Relaxed structures: P4/nmm BiOCl(001) on R-3m NaYS2(10-14)

2 cells of BiOCl(001) on 1 of NaYS2(10-14), with [100] along [1-210]; the film is strained by +2.6% and +1.7% in the plane and −2.8% along its normal. The learned potential PET-MAD placed the film on the substrate, for up to three pairs of terminations. DFT then relaxed up to 6 Å on each side of the interface, with the rest of the substrate held and the rest of the film rigid, and the same atoms of each slab alone.

The interface (12 Bi, 12 Cl, 7 Na, 12 O, 14 S and 7 Y atoms), relaxed in r2SCAN+rVV10:
64
Lattice="3.9587 0 0 0 7.9919 0 0 0 53.76" pbc="T T F"
S 1.982 6.346 7.366
Na 0.003 4.247 7.487
Y 0.002 0.126 7.65
S 1.98 2.053 7.564
S 0 0.292 10.29
Y 1.979 2.21 10.295
Na 1.978 6.169 10.283
S 3.958 4.085 10.385
Na 0 0.148 13.126
S 1.979 2.248 13.056
Y 0 4.144 13.126
S 1.979 6.041 13.197
Na 1.979 2.109 15.938
S 0 4.208 15.868
Y 1.979 6.105 15.938
S 0 0.01 16.009
S 1.979 6.169 18.68
Y 0 0.074 18.751
S 1.979 1.971 18.821
Na 0 4.07 18.751
S 0 0.135 21.49
Y 1.98 2.024 21.585
S 0 3.933 21.608
Na 1.98 6.038 21.613
S 1.98 2.12 24.323
Y 0 4.052 24.293
Na 0 7.939 24.321
S 1.98 5.849 24.6
Cl 0 7.938 27.044
Cl 0 3.846 27.056
Bi 1.98 1.867 28.312
Bi 1.98 5.916 28.254
O 0 1.889 29.53
O 1.98 3.899 29.491
O 0 5.896 29.486
O 1.981 7.883 29.51
Bi 0.001 3.901 30.713
Bi 0.001 7.878 30.74
Cl 1.98 1.895 32.02
Cl 1.98 5.891 32.02
Cl 0 3.893 34.123
Cl 0 7.889 34.123
Bi 1.98 1.895 35.421
Bi 1.98 5.891 35.421
O 0 1.894 36.65
O 1.98 3.893 36.643
O 0 5.89 36.65
O 1.98 7.889 36.643
Bi 0.001 3.892 37.872
Bi 0.001 7.888 37.872
Cl 1.98 1.895 39.169
Cl 1.98 5.891 39.169
Cl 0 3.893 41.271
Cl 0 7.889 41.271
Bi 1.975 1.9 42.578
Bi 1.975 5.896 42.578
O 3.958 1.9 43.8
O 1.978 3.896 43.786
O 3.958 5.896 43.8
O 1.978 7.892 43.786
Bi 3.951 3.887 45.013
Bi 3.951 7.883 45.013
Cl 1.981 1.904 46.352
Cl 1.981 5.9 46.352

The strained slab of P4/nmm BiOCl(001) alone (12 Bi, 12 Cl and 12 O atoms), relaxed in r2SCAN+rVV10:
36
Lattice="3.9587 0 0 0 7.9919 0 0 0 33.6" pbc="T T F"
Cl 0.006 3.893 7.095
Cl 0.006 7.889 7.094
Bi 1.976 1.882 8.434
Bi 1.977 5.878 8.435
O 1.981 7.883 9.648
O 0.001 1.888 9.659
O 1.982 3.887 9.65
O 0.003 5.882 9.657
Bi 0.001 3.888 10.869
Bi 0.001 7.884 10.868
Cl 1.985 1.885 12.175
Cl 1.985 5.881 12.175
Cl 0.005 3.884 14.277
Cl 0.005 7.88 14.277
Bi 1.984 1.885 15.575
Bi 1.984 5.881 15.575
O 0.005 1.885 16.804
O 1.985 3.884 16.797
O 0.005 5.881 16.804
O 1.985 7.88 16.797
Bi 0.005 3.883 18.026
Bi 0.005 7.879 18.026
Cl 1.985 1.885 19.323
Cl 1.985 5.881 19.323
Cl 0.005 3.884 21.425
Cl 0.005 7.88 21.425
Bi 1.98 1.89 22.732
Bi 1.98 5.886 22.732
O 1.983 3.887 23.941
O 1.983 7.883 23.941
O 0.004 1.891 23.954
O 0.004 5.887 23.954
Bi 3.956 3.877 25.167
Bi 3.956 7.873 25.167
Cl 1.986 1.895 26.506
Cl 1.986 5.891 26.506
